Relaxed surfaces of Ti6CN3 (P21/m)

Miller indices refer to the conventional cell with roughly a = 8.9 Å, b = 3.0 Å, c = 9.4 Å, beta = 115.4°. A slab's termination, or an adsorbate's site, needn't be the most stable one. Unless it was free, the lattice is the bulk crystal's, which may come from another functional.

A (211) slab (10 C, 30 N and 60 Ti atoms), relaxed in r2SCAN:
100
Lattice="9.8299 0 0 1.8557 10.5137 0 0 0 25.9367" pbc="T T F"
Ti 2.814 5.457 7.57
N 1.263 6.651 7.729
Ti 9.338 7.806 8.142
C 7.847 9.386 8.179
Ti 3.741 2.752 8.306
N 1.969 3.89 8.301
Ti 6.526 1.238 8.528
N 5.929 3.191 8.481
Ti 5.499 5.096 8.711
Ti 6.078 10.382 8.699
N 8.583 1.765 8.787
Ti 10.184 5.202 8.754
N 2.562 1.145 8.889
C 8.178 6.027 8.904
Ti 10.833 10.324 8.945
Ti 7.939 3.637 9.067
Ti 0.899 2.371 9.233
Ti 6.821 7.767 9.175
Ti 1.959 7.365 9.489
N 5.083 8.803 9.515
N 10.19 8.584 9.807
Ti 3.596 10.024 9.891
Ti 2.86 4.597 10.236
C 5.18 0.768 10.313
Ti 8.461 9.628 10.283
N 1.091 5.762 10.531
Ti 5.598 3.091 10.608
N 4.973 5.081 10.655
Ti 4.529 7.104 10.745
Ti 3.284 1.7 10.844
Ti 9.286 7.013 10.821
Ti 8.157 1.535 10.912
N 7.679 3.58 11.032
N 1.65 2.959 11.091
Ti 7.06 5.547 11.097
C 7.3 7.873 11.247
Ti 9.783 4.147 11.445
Ti 5.967 9.566 11.36
Ti 10.895 9.182 11.644
N 2.328 0.082 11.753
N 9.324 10.422 12.038
Ti 0.785 1.323 12.102
Ti 5.712 0.966 12.427
Ti 1.925 6.399 12.353
C 4.331 2.628 12.493
Ti 4.658 4.975 12.672
N 10.016 7.571 12.682
N 4.05 6.931 12.775
Ti 3.571 8.932 12.918
Ti 7.212 3.429 13.018
Ti 2.392 3.533 12.961
Ti 8.391 8.828 12.976
N 6.733 5.43 13.161
N 10.597 4.79 13.254
Ti 6.125 7.386 13.265
C 6.452 9.733 13.444
Ti 3.215 0.881 13.51
Ti 8.858 5.962 13.584
Ti 8.142 0.524 13.835
N 1.459 1.938 13.898
N 6.6 1.765 14.184
Ti 9.718 3.179 14.293
Ti 10.83 8.214 14.492
Ti 4.816 2.794 14.576
C 3.482 4.488 14.69
Ti 3.723 6.813 14.839
N 9.133 9.402 14.846
N 3.104 8.78 14.905
Ti 0.77 0.312 15.025
Ti 5.644 0.147 15.093
Ti 1.497 5.348 15.115
Ti 6.254 5.257 15.192
N 5.81 7.279 15.282
Ti 5.185 9.27 15.329
N 9.692 6.599 15.406
C 3.748 1.079 15.624
Ti 2.322 2.733 15.654
Ti 7.923 7.764 15.701
Ti 7.187 2.337 16.046
N 10.423 3.777 16.13
N 5.7 3.558 16.422
Ti 8.823 4.996 16.448
Ti 9.884 9.99 16.704
Ti 3.962 4.593 16.762
Ti 2.844 8.724 16.87
N 6.365 0.702 17.048
Ti 9.78 2.037 16.991
C 2.605 6.334 17.032
N 0.344 0.082 17.15
Ti 4.705 1.979 17.237
Ti 10.428 7.159 17.183
Ti 5.283 7.265 17.225
Ti 2.401 0.609 17.409
N 4.854 9.17 17.455
N 8.814 8.471 17.635
Ti 7.042 9.609 17.631
C 2.936 2.975 17.757
Ti 1.444 4.554 17.795
N 9.519 5.71 18.207
Ti 7.969 6.904 18.367

A (111) slab (10 C, 30 N and 60 Ti atoms), relaxed in r2SCAN:
100
Lattice="9.3467 0 0 -2.9009 9.3921 0 0 0 27.5189" pbc="T T F"
C 7.496 5.74 7.464
Ti 0.198 5.377 7.842
Ti 7.424 3.788 8.133
Ti 6.332 8.305 8.195
Ti 5.497 5.598 8.257
Ti 2.331 0.875 8.385
Ti 4.809 2.538 8.413
N 0.101 3.446 8.431
N 6.828 1.878 8.595
N 4.539 7.452 8.634
N 4.284 0.556 8.692
N 3.798 4.469 8.69
N -1.072 8.38 8.748
Ti -0.479 1.66 9.135
Ti 3.371 9.388 9.187
Ti 2.099 3.544 9.331
Ti 2.981 6.345 9.294
Ti 0.798 8.079 9.363
Ti -1.514 6.443 9.471
C 0.724 5.925 9.847
C 6.701 4.604 9.914
Ti -0.465 4.167 10.463
Ti 6.559 2.563 10.625
Ti 5.282 7.297 10.621
Ti 3.87 1.29 10.745
Ti 4.502 4.347 10.717
Ti -1.507 9.013 10.698
N 5.938 0.66 11.148
N 8.553 2.194 11.094
N 2.862 3.22 11.24
N 3.561 6.245 11.22
N -2.097 7.169 11.339
N 0.495 8.69 11.285
Ti 7.946 0.398 11.754
Ti 1.196 2.177 11.841
Ti 1.941 5.103 11.793
Ti 2.515 8.121 11.762
Ti -0.131 6.806 11.866
Ti 6.881 5.209 11.978
C 5.766 3.411 12.441
C -0.258 4.72 12.532
Ti 7.964 2.942 13.003
Ti 5.623 1.342 13.117
Ti 4.299 5.996 13.13
Ti 2.974 0.04 13.224
Ti 3.55 3.082 13.189
Ti 6.903 7.774 13.222
N 7.602 0.964 13.654
N 2.611 4.967 13.748
N 2.098 8.836 13.699
N 1.936 1.949 13.771
N -0.451 7.472 13.82
N 6.292 5.952 13.865
Ti 0.997 3.835 14.329
Ti 1.573 6.876 14.295
Ti 4.09 8.534 14.297
Ti 0.248 0.92 14.389
Ti -1.076 5.574 14.402
Ti 5.93 3.974 14.516
C 4.806 2.196 14.987
C 8.128 3.506 15.078
Ti 7.013 1.707 15.541
Ti 4.678 0.111 15.653
Ti 2.606 1.813 15.726
Ti 3.351 4.74 15.678
Ti 5.948 6.518 15.764
Ti -0.869 8.187 15.757
N 1.151 7.618 16.233
N 3.743 9.14 16.18
N 0.986 0.672 16.299
N 1.685 3.696 16.279
N 5.341 4.722 16.425
N -1.391 6.256 16.371
Ti 0.045 2.57 16.802
Ti 0.677 5.626 16.774
Ti 3.154 7.295 16.821
Ti 7.335 4.354 16.893
Ti 5.711 9.012 16.898
Ti 5.012 2.75 17.055
C 7.193 2.312 17.605
C 3.823 0.992 17.672
Ti 6.062 0.474 18.048
Ti 1.566 0.571 18.225
Ti 2.448 3.372 18.188
Ti 0.848 8.229 18.156
Ti -1.724 6.92 18.332
Ti 5.026 5.256 18.384
N 0.749 2.447 18.829
N 0.264 6.361 18.827
N 2.719 7.928 18.771
N 7.066 5.038 18.923
N 6.454 8.857 18.885
N 4.447 3.47 19.088
Ti -0.262 4.378 19.106
Ti 2.216 6.042 19.134
Ti 8.397 1.318 19.262
Ti 4.661 8.003 19.324
Ti 6.47 3.128 19.386
Ti 4.349 1.54 19.677
C 6.398 1.176 20.055

A (11-3) slab (10 C, 30 N and 60 Ti atoms), relaxed in r2SCAN:
100
Lattice="9.3467 0 0 2.6486 11.0791 0 0 0 26.0686" pbc="T T F"
N 10.191 8.019 7.687
N 5.213 2.122 8.066
Ti 5.58 0.211 8.253
Ti 4.721 4.108 8.313
C 4.044 6.218 8.262
Ti 10.74 9.741 8.348
Ti 4.001 8.314 8.522
N 3.377 10.348 8.522
N 6.613 4.556 8.633
Ti 6.993 2.577 8.729
Ti 1.758 6.702 8.742
Ti 8.507 8.035 8.712
Ti 0.351 1.2 8.906
Ti 6.05 6.51 8.909
C 6.089 8.7 8.918
Ti 5.318 10.683 9.204
N 2.297 1.659 9.305
Ti 8.551 5.104 9.253
N 9.077 9.795 9.512
Ti 2.062 3.598 9.689
Ti 4.445 1.788 10.112
N 9.409 6.786 10.098
N 4.033 3.867 10.203
Ti 3.757 5.939 10.397
C 2.981 7.959 10.353
Ti 7.167 0.394 10.533
Ti 6.056 4.297 10.727
Ti 3.039 10.083 10.695
N 9.162 1.027 10.814
Ti 7.447 9.872 10.752
N 5.713 6.334 10.916
Ti 8.798 3.04 11.036
Ti 5.138 8.324 11.016
Ti 10.042 8.508 11.037
Ti 7.7 6.908 11.339
C 5.204 10.466 11.273
Ti 1.764 1.38 11.383
N 1.477 3.455 11.561
N 5.469 0.539 11.669
Ti 10.434 5.549 11.657
Ti 3.516 3.639 12.264
N 8.443 8.604 12.276
N 3.104 5.702 12.381
Ti 2.814 7.75 12.542
C 11.335 9.786 12.54
Ti 6.227 2.227 12.616
Ti 3.887 0.635 12.916
Ti 8.808 0.842 12.89
Ti 5.121 6.118 12.86
N 8.215 2.857 12.983
N 4.783 8.115 13.086
Ti 7.877 4.854 13.209
Ti 4.189 10.13 13.178
Ti 9.11 10.337 13.152
C 1.663 1.186 13.529
Ti 0.837 3.223 13.526
Ti 6.771 8.745 13.452
N 9.893 5.27 13.688
N 4.555 2.368 13.793
Ti 9.482 7.334 13.805
Ti 2.563 5.423 14.411
N 7.528 10.434 14.399
N 2.174 7.517 14.508
Ti 5.298 4.064 14.73
Ti 11.233 9.592 14.686
C 7.793 0.506 14.796
Ti 2.955 2.464 15.032
Ti 4.199 7.933 15.033
Ti 7.859 2.649 15.053
N 7.284 4.638 15.153
Ti 5.551 1.1 15.316
Ti 6.941 6.675 15.341
N 3.835 9.945 15.254
Ti 0.612 0.889 15.374
Ti 5.83 10.578 15.536
C 10.016 3.013 15.716
Ti 9.241 5.033 15.672
N 8.965 7.105 15.865
N 3.588 4.187 15.971
Ti 8.552 9.185 15.957
Ti 10.935 7.375 16.379
N 3.92 1.178 16.556
Ti 4.447 5.868 16.815
N 10.701 9.313 16.764
Ti 7.68 0.29 16.864
C 6.909 2.273 17.151
Ti 6.947 4.463 17.16
Ti 3.299 9.772 17.163
Ti 1.893 4.27 17.327
Ti 6.005 8.395 17.34
Ti 4.491 2.937 17.356
N 6.384 6.416 17.436
N 0.274 0.624 17.546
Ti 8.997 2.658 17.547
Ti 2.257 1.231 17.72
C 8.954 4.754 17.806
Ti 8.276 6.864 17.755
Ti 7.418 10.761 17.815
N 7.785 8.851 18.003
N 2.807 2.953 18.382

A (112) slab (10 C, 30 N and 60 Ti atoms), relaxed in r2SCAN:
100
Lattice="9.3467 0 0 -1.9516 10.9288 0 0 0 25.6707" pbc="T T F"
Ti 7.118 10.654 7.654
N 5.293 9.871 7.908
N -0.205 10.425 7.876
Ti 2.299 1.441 8.039
C 7.919 6.442 8.215
Ti 3.834 8.555 8.155
N 4.251 1.12 8.312
Ti -0.608 8.404 8.269
N 6.845 2.449 8.527
Ti 4.847 3.113 8.485
Ti 7.556 4.435 8.478
C 1.595 7.912 8.533
Ti 1.673 10.059 8.579
Ti 6.204 0.513 8.742
Ti 0.544 5.975 8.682
N 0.186 3.924 8.775
Ti 5.518 6.083 9.049
Ti 8.866 2.072 9.053
N 3.855 4.892 9.212
Ti 2.152 3.81 9.631
Ti 6.205 9.033 9.621
N 4.493 7.839 9.83
Ti -0.568 10.682 10.019
Ti 2.903 6.594 10.175
N -1.146 8.697 10.207
C 6.765 4.797 10.4
Ti 7.85 6.674 10.396
Ti 3.862 1.37 10.494
N 1.424 10.228 10.576
Ti 6.568 2.649 10.668
Ti 0.807 8.246 10.687
N 5.919 0.675 10.774
C 0.706 6.038 10.777
Ti -0.443 4.209 10.901
Ti 3.413 9.588 10.939
N 8.561 2.151 11.066
Ti 4.508 4.341 11.153
Ti 7.937 0.251 11.29
N 2.882 3.099 11.425
Ti 5.247 7.198 11.68
Ti 1.196 1.952 11.796
N 3.562 6.06 12.066
Ti -1.494 8.891 12.195
Ti 1.956 4.811 12.375
N 7.237 6.962 12.395
C 5.769 3.057 12.644
Ti 6.886 4.904 12.583
Ti 1.012 10.512 12.613
N 0.503 8.446 12.723
Ti 5.619 0.877 12.828
Ti -0.123 6.465 12.843
N 3.042 9.825 12.948
C -0.273 4.285 13.026
Ti 7.957 2.438 13.088
Ti 2.533 7.759 13.058
N 7.606 0.38 13.275
Ti 3.541 2.532 13.295
Ti 5.038 9.38 13.475
N 1.934 1.282 13.605
Ti 4.301 5.39 13.874
Ti 0.25 0.144 13.991
N 2.615 4.243 14.245
Ti 6.906 7.091 14.38
Ti 0.989 3.001 14.518
N 6.283 5.191 14.605
Ti 0.132 8.683 14.731
Ti 5.939 3.133 14.77
C 4.791 1.304 14.894
N -0.423 6.667 14.897
Ti 8.275 4.694 15.003
Ti 2.738 10.025 14.984
N 2.121 8.043 15.095
Ti 1.634 5.973 15.176
Ti 6.993 0.668 15.275
C 8.079 2.545 15.271
Ti 2.594 0.748 15.496
N 4.691 9.574 15.464
Ti 4.113 7.588 15.652
N -0.948 10.432 15.841
Ti 3.344 3.532 16.04
Ti 6.686 9.238 16.05
N 1.642 2.45 16.458
Ti -0.022 1.26 16.622
Ti 5.977 5.27 16.618
N 5.311 3.418 16.895
Ti -0.707 6.829 16.929
Ti 4.952 1.367 16.989
N 7.999 4.893 17.144
Ti 1.872 8.211 17.091
C 1.95 10.359 17.138
Ti 7.288 2.907 17.193
Ti 0.65 4.229 17.185
N 1.245 6.223 17.359
Ti 4.153 9.867 17.401
C 6.924 0.9 17.456
Ti -0.289 9.716 17.516
Ti 3.197 5.901 17.631
N 3.75 7.846 17.795
N 7.599 8.4 17.763
Ti 5.773 7.617 18.016

A (001) slab (4 C, 12 N and 24 Ti atoms), relaxed in r2SCAN:
40
Lattice="2.9788 0 0 0 8.8594 0 0 0 30.373" pbc="T T F"
Ti 2.234 1.528 7.467
Ti 0.745 5.217 7.518
C 2.234 3.682 7.653
N 2.234 6.571 8.088
Ti 0.745 7.841 8.639
N 0.745 1.125 8.782
Ti 0.745 3.158 9.1
Ti 2.234 5.436 10.084
Ti 2.234 1.131 10.263
N 2.234 3.279 10.527
Ti 0.745 7.644 11.525
N 0.745 5.532 11.552
Ti 0.745 3.369 11.966
N 2.234 7.77 12.895
Ti 2.234 5.702 13.007
Ti 2.234 0.982 13.222
N 0.745 2.281 13.845
Ti 0.745 7.638 14.392
Ti 2.234 3.498 14.594
C 0.745 5.303 14.583
Ti 0.745 1.299 15.779
C 2.234 8.354 15.79
Ti 2.234 6.019 15.981
N 2.234 2.517 16.528
Ti 0.745 3.815 17.151
Ti 0.745 7.955 17.366
N 0.745 5.887 17.478
Ti 2.234 1.428 18.407
Ti 2.234 6.013 18.848
N 2.234 8.125 18.821
N 0.745 1.518 19.846
Ti 0.745 3.666 20.11
Ti 0.745 8.221 20.289
Ti 2.234 1.639 21.273
N 2.234 3.672 21.591
Ti 2.234 5.816 21.734
N 0.745 7.086 22.285
C 0.745 1.115 22.72
Ti 0.745 3.269 22.906
Ti 2.234 8.44 22.855

A (40-3) slab (10 C, 30 N and 60 Ti atoms), relaxed in r2SCAN:
100
Lattice="2.9788 0 0 0 35.3098 0 0 0 28.8907" pbc="T T F"
Ti 2.234 7.318 7.347
N 0.745 6.271 8.152
Ti 2.234 9.863 8.316
N 0.745 11.174 8.489
Ti 2.234 12.638 9.094
Ti 2.234 5.296 9.158
C 0.745 14.116 9.291
Ti 2.234 32.783 9.556
Ti 0.745 7.816 9.897
Ti 2.234 15.484 9.892
Ti 2.234 0.076 10.323
N 2.234 9.217 10.286
N 0.745 16.965 10.287
N 0.745 1.419 10.411
N 0.745 31.809 10.449
Ti 0.745 10.673 10.563
C 0.745 4.526 10.732
Ti 2.234 2.89 10.881
Ti 2.234 18.176 10.935
Ti 0.745 13.494 11.324
C 2.234 11.982 11.361
Ti 0.745 20.815 11.429
Ti 2.234 30.938 11.532
Ti 2.234 5.936 11.641
N 2.234 14.861 11.87
Ti 2.234 23.294 11.864
N 0.745 7.377 11.955
Ti 0.745 33.475 12.064
Ti 0.745 16.162 12.304
N 2.234 19.785 12.341
N 2.234 34.907 12.334
Ti 2.234 8.84 12.377
Ti 0.745 1.067 12.5
Ti 2.234 25.883 12.743
N 0.745 22.38 12.869
N 0.745 27.219 12.879
Ti 0.745 3.964 12.965
C 2.234 2.455 13.231
Ti 0.745 11.402 13.189
C 0.745 30.257 13.219
Ti 0.745 18.836 13.433
Ti 2.234 28.683 13.405
N 2.234 5.345 13.619
Ti 2.234 13.979 13.833
Ti 0.745 6.695 13.923
Ti 2.234 21.309 13.857
Ti 2.234 31.719 13.948
N 2.234 10.322 14.088
N 0.745 33.179 14.148
Ti 0.745 23.894 14.444
Ti 2.234 34.658 14.447
N 2.234 25.374 14.743
N 0.745 12.921 14.802
Ti 0.745 26.834 14.942
Ti 0.745 1.933 15.034
Ti 2.234 16.547 14.967
Ti 0.745 9.263 15.058
N 0.745 17.898 15.272
Ti 2.234 4.407 15.458
Ti 0.745 29.869 15.486
Ti 2.234 11.841 15.701
C 0.745 20.788 15.66
C 2.234 28.295 15.672
Ti 2.234 19.279 15.925
N 2.234 0.863 16.022
N 2.234 31.334 16.011
Ti 0.745 32.67 16.148
Ti 2.234 22.176 16.391
N 0.745 3.457 16.55
Ti 0.745 14.403 16.513
Ti 2.234 7.08 16.587
N 0.745 23.645 16.557
Ti 2.234 25.077 16.827
N 2.234 15.865 16.936
N 0.745 8.381 17.02
Ti 0.745 35.258 17.027
Ti 0.745 17.307 17.25
Ti 0.745 27.615 17.359
Ti 2.234 2.428 17.462
C 0.745 11.261 17.53
Ti 2.234 9.748 17.567
Ti 0.745 5.067 17.956
Ti 0.745 20.352 18.01
C 2.234 18.717 18.158
Ti 2.234 12.57 18.327
N 2.234 26.743 18.442
N 2.234 21.824 18.479
N 2.234 6.277 18.604
N 0.745 14.025 18.604
Ti 0.745 23.166 18.567
Ti 0.745 7.758 18.999
Ti 2.234 15.427 18.993
Ti 0.745 25.769 19.335
C 2.234 9.127 19.6
Ti 0.745 17.946 19.732
Ti 0.745 10.605 19.796
N 2.234 12.069 20.402
Ti 0.745 13.38 20.575
N 2.234 16.971 20.739
Ti 0.745 15.924 21.544

A (30-2) slab (8 C, 24 N and 48 Ti atoms), relaxed in r2SCAN:
80
Lattice="2.9788 0 0 0 25.921 0 0 0 28.0949" pbc="T T F"
Ti 2.234 7.066 7.382
Ti 2.234 9.694 8.108
N 0.745 11.016 8.159
N 0.745 6.098 8.278
Ti 2.234 12.531 8.626
C 0.745 14.022 8.687
Ti 2.234 15.441 9.16
Ti 2.234 5.217 9.37
N 0.745 16.951 9.42
Ti 0.745 7.8 9.873
Ti 2.234 18.217 9.955
N 2.234 9.233 10.13
Ti 0.745 20.886 10.198
Ti 0.745 10.709 10.271
Ti 2.234 23.399 10.398
Ti 0.745 13.589 10.768
C 2.234 12.086 10.94
Ti 2.234 0.116 10.996
N 0.745 1.47 10.998
C 0.745 4.597 11.011
N 2.234 15.001 11.187
N 2.234 19.955 11.204
Ti 2.234 2.979 11.311
Ti 0.745 16.337 11.501
N 0.745 22.585 11.482
Ti 2.234 6.085 11.781
N 0.745 7.552 11.961
Ti 2.234 9.05 12.245
Ti 0.745 19.113 12.38
Ti 2.234 21.619 12.57
Ti 0.745 11.678 12.817
Ti 0.745 24.258 12.915
N 2.234 25.739 13.047
Ti 0.745 1.295 13.089
Ti 2.234 14.307 13.221
Ti 0.745 4.243 13.28
C 2.234 2.761 13.679
N 2.234 5.681 13.801
N 2.234 10.687 13.812
Ti 0.745 7.056 13.983
Ti 2.234 16.974 14.112
N 0.745 13.343 14.283
N 0.745 18.349 14.294
C 0.745 21.27 14.416
Ti 2.234 19.787 14.815
Ti 0.745 9.723 14.874
Ti 2.234 22.735 15.005
N 0.745 24.213 15.048
Ti 2.234 25.693 15.18
Ti 2.234 12.352 15.278
Ti 0.745 2.411 15.525
Ti 2.234 4.917 15.714
Ti 0.745 14.98 15.85
N 2.234 16.478 16.134
Ti 0.745 17.945 16.314
N 2.234 1.445 16.613
Ti 2.234 7.693 16.594
Ti 0.745 21.051 16.784
N 0.745 4.075 16.891
N 0.745 9.029 16.908
C 2.234 19.433 17.084
N 2.234 22.56 17.097
Ti 0.745 23.914 17.098
C 0.745 11.944 17.155
Ti 2.234 10.441 17.327
Ti 0.745 0.631 17.697
Ti 2.234 13.321 17.824
Ti 2.234 3.144 17.897
N 0.745 14.797 17.965
Ti 0.745 5.813 18.139
Ti 2.234 16.23 18.222
N 2.234 7.079 18.675
Ti 0.745 18.813 18.725
Ti 0.745 8.589 18.934
C 2.234 10.008 19.408
Ti 0.745 11.499 19.469
N 2.234 17.933 19.817
N 2.234 13.014 19.936
Ti 0.745 14.336 19.987
Ti 0.745 16.964 20.713

A (31-1) slab (10 C, 30 N and 60 Ti atoms), relaxed in r2SCAN:
100
Lattice="9.8299 0 0 -3.461 10.8528 0 0 0 26.6106" pbc="T T F"
N 2.068 2.301 7.507
N 3.639 9.799 8.286
Ti 1.215 3.796 8.435
Ti 1.332 0.913 8.574
Ti 3.679 2.425 8.588
N -0.803 4.215 8.752
C -0.025 8.295 8.942
Ti 6.292 0.593 9.017
Ti 8.862 2.224 9.065
Ti -0.439 6.264 9.076
Ti 0.242 10.31 9.095
Ti 7.077 4.576 9.412
N 7.333 6.597 9.431
Ti 2.681 8.651 9.441
Ti 5.204 9.964 9.356
C 5.658 2.624 9.537
N 2.911 4.034 9.477
Ti -2.003 8.539 9.547
N 2.845 1.084 9.972
N 7.968 0.814 10.244
Ti 5.326 6.943 10.193
Ti 2.126 5.641 10.482
C 1.727 10.175 10.534
Ti 4.626 4.145 10.634
N 4.311 8.727 10.772
Ti 2.093 2.703 10.936
Ti -0.414 4.114 10.957
N 0.113 6.139 10.983
Ti 0.428 8.176 11.044
Ti 4.574 1.339 11.126
Ti 7.067 2.448 11.213
N 3.952 5.951 11.45
Ti -1.947 6.525 11.502
N -1.667 8.574 11.549
Ti -0.319 1.033 11.582
C 6.682 4.584 11.582
Ti -1.33 10.6 11.564
Ti 3.555 10.522 11.653
N 3.709 2.993 12.132
Ti 5.99 8.924 12.154
Ti 3.15 7.7 12.318
N 8.825 2.769 12.397
C 5.953 1.209 12.812
Ti 5.563 6.085 12.826
Ti 3.057 4.72 12.955
Ti 0.579 6.071 12.989
N 1.004 8.075 13.023
N 5.171 10.669 13.019
Ti 1.275 10.087 13.089
Ti 5.48 3.283 13.213
Ti 7.961 4.409 13.398
Ti -1.125 8.458 13.522
Ti 3.032 1.621 13.622
N 4.808 7.876 13.591
N -0.854 10.47 13.588
Ti 0.553 2.972 13.655
Ti 7.878 1.607 13.784
C 7.488 6.483 13.799
N 4.616 4.923 14.214
Ti -3.001 10.845 14.293
N -0.099 4.699 14.478
Ti 3.99 9.621 14.456
C 6.758 3.108 15.028
Ti 3.929 6.659 15.029
Ti 1.479 7.945 15.046
Ti 6.424 8.023 14.958
Ti 5.558 1.167 15.109
N 1.817 9.971 15.062
N -0.342 1.741 15.16
Ti 6.374 5.244 15.397
Ti -0.964 6.353 15.485
N 3.498 1.553 15.628
Ti -0.279 10.369 15.567
Ti 4.024 3.578 15.654
Ti 1.517 4.989 15.675
N 5.669 9.818 15.839
Ti -1.015 3.547 15.977
Ti 1.484 2.051 16.128
C -1.578 8.37 16.077
Ti 8.114 0.749 16.417
N 5.473 6.878 16.367
N 0.766 6.608 16.639
N 0.699 3.658 17.134
C 7.782 5.068 17.073
Ti 2.153 10.006 17.063
N 6.107 1.095 17.179
Ti 6.364 3.116 17.198
Ti -2.532 9.894 17.169
Ti 4.776 8.581 17.255
Ti 4.05 1.428 17.535
Ti 4.579 5.468 17.546
Ti -0.093 8.235 17.516
Ti 7.148 7.1 17.593
C 0.175 10.249 17.668
N 4.414 3.477 17.859
Ti -0.068 5.267 18.022
Ti 2.279 6.779 18.037
Ti 2.396 3.896 18.176
N 6.34 8.746 18.325
N 1.543 5.391 19.103

A (210) slab (10 C, 30 N and 60 Ti atoms), relaxed in r2SCAN:
100
Lattice="9.3677 0 0 3.8416 9.9611 0 0 0 26.3456" pbc="T T F"
N 0.499 0.623 7.503
Ti 9.663 8.245 7.604
N 4.655 7.35 7.698
Ti 10.071 5.383 7.818
Ti 8.037 0.303 8.122
C 8.557 9.867 8.104
N 7.765 2.309 8.23
Ti 9.826 2.389 8.228
Ti 2.886 7.039 8.3
Ti 5.723 2.135 8.365
Ti 4.986 9.068 8.427
N 5.518 4.145 8.569
C 8.531 6.493 8.555
Ti 7.643 4.236 8.663
Ti 3.315 4.064 8.838
Ti 3.316 1.126 9.013
Ti 5.421 6.127 8.958
N 11.036 8.562 9.034
Ti 7.553 8.303 9.246
N 11.262 5.519 9.404
N 1.977 2.64 9.641
N 6.124 9.618 10.041
Ti 9.668 9.844 9.978
Ti 10.086 7.069 10.145
C 4.736 1.72 10.41
Ti 7.846 1.976 10.386
Ti 10.048 4.127 10.513
N 7.819 4.032 10.648
Ti 5.633 3.932 10.699
Ti 12.184 8.86 10.7
Ti 1.088 1.087 10.799
Ti 3.209 5.849 11.048
N 5.462 5.959 10.998
Ti 7.674 6.031 10.957
C 8.488 8.23 11.111
Ti 5.445 7.994 11.276
Ti 3.202 2.911 11.403
N 7.169 0.358 11.522
Ti 3.639 0.119 11.606
N 11.279 7.324 11.835
N 1.961 4.43 12.118
Ti 5.763 1.665 12.359
N 2.215 1.418 12.451
Ti 10.023 8.834 12.565
Ti 7.815 3.768 12.694
C 4.748 3.514 12.806
Ti 10.028 5.911 12.885
Ti 5.578 5.729 13.013
N 7.782 5.79 13.008
Ti 8.33 0.679 13.135
Ti 10.406 2.884 13.211
N 5.427 7.734 13.337
Ti 7.631 7.795 13.332
C 4.619 0.049 13.539
Ti 3.181 7.613 13.46
Ti 5.394 9.757 13.651
Ti 3.186 4.691 13.781
N 7.153 2.146 13.895
Ti 3.605 1.898 13.987
N 11.248 9.094 14.227
N 11.298 6.2 14.511
Ti 5.728 3.444 14.74
N 2.199 3.205 14.824
Ti 6.166 0.652 14.943
Ti 7.764 5.53 15.07
C 4.721 5.294 15.234
N 7.747 7.565 15.348
Ti 10 7.675 15.297
Ti 5.535 7.493 15.389
Ti 8.28 2.477 15.546
Ti 10.393 4.664 15.646
Ti 7.576 9.592 15.647
N 5.39 9.492 15.698
Ti 12.529 9.397 15.832
C 4.632 1.843 15.936
Ti 1.522 1.587 15.96
Ti 3.124 6.455 16.201
N 7.085 3.906 16.304
Ti 3.542 3.68 16.368
N 7.391 0.923 16.705
N 11.315 8.005 16.942
Ti 5.656 5.221 17.099
Ti 6.052 2.438 17.332
N 2.173 4.962 17.312
Ti 7.789 7.398 17.387
Ti 9.894 9.46 17.508
Ti 5.566 9.288 17.683
C 4.678 7.031 17.791
N 7.691 9.379 17.777
Ti 8.223 4.456 17.918
Ti 3.645 1.428 17.98
Ti 10.323 6.485 18.046
Ti 8.91 1.174 18.118
N 1.603 1.254 18.116
Ti 1.331 3.26 18.224
C 4.653 3.657 18.241
Ti 12.506 8.141 18.528
N 8.555 6.174 18.648
Ti 3.546 5.279 18.742
N 8.869 2.94 18.843
